Relaxed structures from a DFT study of MoCl5 adsorbed on Mo/Si-terminated tetragonal MoSi2(110)

They can include metastable forms and reference structures, such as a clean host or a free molecule. Learned potentials proposed many of the starting structures, and made any amorphous part.

A slab (Cl5Mo29Si56, net moment 0.9 μB), relaxed in rev-vdW-DF2 with the first 42 atoms held:
90
Lattice="12.0174 0 0 -6.0044 10.4182 0 0 0 25" pbc="T T F"
Si 10.746 0.245 6
Mo 8.155 0.744 6
Si 5.564 1.243 6
Si 3.021 1.733 6
Mo 0.43 2.232 6
Si 9.857 2.732 6
Si 7.314 3.222 6
Mo 4.723 3.721 6
Si 2.132 4.22 6
Si -0.411 4.71 6
Mo -3.002 5.209 6
Si 6.424 5.708 6
Si 3.881 6.198 6
Mo 1.29 6.697 6
Si -1.301 7.197 6
Si -3.844 7.686 6
Mo 5.583 8.186 6
Si 2.992 8.685 6
Si 0.449 9.175 6
Mo -2.142 9.674 6
Si -4.733 10.173 6
Mo 0 0 8.274
Si 9.426 0.499 8.274
Si 6.884 0.989 8.274
Mo 4.293 1.488 8.274
Si 1.702 1.988 8.274
Si -0.841 2.477 8.274
Mo 8.585 2.977 8.274
Si 5.994 3.476 8.274
Si 3.451 3.966 8.274
Mo 0.86 4.465 8.274
Si -1.731 4.964 8.274
Si 7.744 5.454 8.274
Mo 5.153 5.953 8.274
Si 2.562 6.452 8.274
Si 0.019 6.942 8.274
Mo -2.572 7.441 8.274
Si 6.854 7.941 8.274
Si 4.312 8.431 8.274
Mo 1.721 8.93 8.274
Si -0.871 9.429 8.274
Si -3.413 9.919 8.274
Mo 8.152 0.731 10.534
Mo 0.425 2.23 10.515
Mo 4.717 3.706 10.52
Mo -3.002 5.209 10.542
Mo 1.296 6.712 10.52
Mo 5.588 8.189 10.515
Mo -2.139 9.688 10.534
Si 10.748 0.244 10.556
Si 5.562 1.244 10.554
Si 3.015 1.73 10.573
Si 9.858 2.736 10.581
Si 7.32 3.232 10.575
Si 2.131 4.221 10.56
Si -0.414 4.709 10.572
Si 6.427 5.71 10.571
Si 3.882 6.197 10.56
Si -1.307 7.187 10.575
Si -3.845 7.682 10.581
Si 2.998 8.688 10.573
Si 0.451 9.175 10.554
Si -4.735 10.175 10.556
Mo 0 0 12.709
Mo 0.875 4.467 12.713
Mo 5.139 5.952 12.713
Si 9.47 0.492 12.786
Si 6.87 1.065 12.772
Mo 4.301 1.479 12.803
Si 1.664 2 12.814
Si -0.823 2.485 12.836
Mo 8.554 2.964 12.767
Si 5.962 3.539 12.801
Si 3.459 3.966 12.807
Si 2.555 6.453 12.807
Si 0.052 6.88 12.801
Mo -2.54 7.455 12.767
Si 6.837 7.934 12.836
Si 4.35 8.419 12.814
Mo 1.712 8.94 12.803
Si -0.857 9.354 12.773
Si -3.456 9.927 12.786
Si -1.768 4.965 12.866
Si 7.781 5.454 12.866
Mo 6.009 0.001 14.903
Cl 4.167 1.556 15.24
Cl 7.668 1.97 15.159
Cl -1.656 8.45 15.159
Cl 1.847 8.863 15.24
Cl 6.009 0 17.276

A slab (Cl5Mo29Si56, net moment 0.7 μB), relaxed in rev-vdW-DF2 with the first 42 atoms held:
90
Lattice="12.0174 0 0 -6.0044 10.4182 0 0 0 25" pbc="T T F"
Si 10.746 0.245 6
Mo 8.155 0.744 6
Si 5.564 1.243 6
Si 3.021 1.733 6
Mo 0.43 2.232 6
Si 9.857 2.732 6
Si 7.314 3.222 6
Mo 4.723 3.721 6
Si 2.132 4.22 6
Si -0.411 4.71 6
Mo -3.002 5.209 6
Si 6.424 5.708 6
Si 3.881 6.198 6
Mo 1.29 6.697 6
Si -1.301 7.197 6
Si -3.844 7.686 6
Mo 5.583 8.186 6
Si 2.992 8.685 6
Si 0.449 9.175 6
Mo -2.142 9.674 6
Si -4.733 10.173 6
Mo 0 0 8.274
Si 9.426 0.499 8.274
Si 6.884 0.989 8.274
Mo 4.293 1.488 8.274
Si 1.702 1.988 8.274
Si -0.841 2.477 8.274
Mo 8.585 2.977 8.274
Si 5.994 3.476 8.274
Si 3.451 3.966 8.274
Mo 0.86 4.465 8.274
Si -1.731 4.964 8.274
Si 7.744 5.454 8.274
Mo 5.153 5.953 8.274
Si 2.562 6.452 8.274
Si 0.019 6.942 8.274
Mo -2.572 7.441 8.274
Si 6.854 7.941 8.274
Si 4.312 8.431 8.274
Mo 1.721 8.93 8.274
Si -0.871 9.429 8.274
Si -3.413 9.919 8.274
Mo 8.153 0.754 10.524
Mo 0.43 2.232 10.541
Mo 4.725 3.711 10.524
Mo 9.01 5.198 10.522
Mo 1.287 6.693 10.514
Mo 5.586 8.19 10.514
Mo -2.137 9.685 10.522
Si 10.746 0.243 10.572
Si 5.576 1.241 10.588
Si 3.033 1.733 10.565
Si 9.845 2.732 10.565
Si 7.301 3.224 10.588
Si 2.132 4.222 10.572
Si -0.41 4.713 10.569
Si 6.427 5.705 10.567
Si 3.879 6.199 10.559
Si -1.297 7.201 10.562
Si -3.847 7.682 10.562
Si 2.994 8.684 10.559
Si 0.446 9.178 10.567
Si -4.734 10.17 10.569
Mo 5.154 5.968 12.706
Mo -2.572 7.441 12.706
Mo 1.719 8.915 12.706
Mo 0.005 0.021 12.807
Si 9.377 0.459 12.797
Mo 4.244 1.501 12.774
Si 1.734 1.983 12.802
Si -0.873 2.482 12.802
Mo 8.634 2.965 12.774
Si 3.501 4.006 12.797
Mo 0.856 4.444 12.807
Si -1.753 5.009 12.786
Si 2.535 6.483 12.804
Si 0.043 6.968 12.809
Si 6.831 7.915 12.809
Si 4.339 8.4 12.804
Si -3.391 9.874 12.786
Si 6.909 0.986 12.868
Si 5.969 3.479 12.868
Si 7.771 5.44 12.851
Si -0.897 9.443 12.851
Mo 0.43 2.233 14.959
Cl 2.936 1.743 15.196
Cl 9.942 2.722 15.196
Cl 0.893 4.609 15.246
Cl 5.98 10.275 15.246
Cl 0.43 2.233 17.333
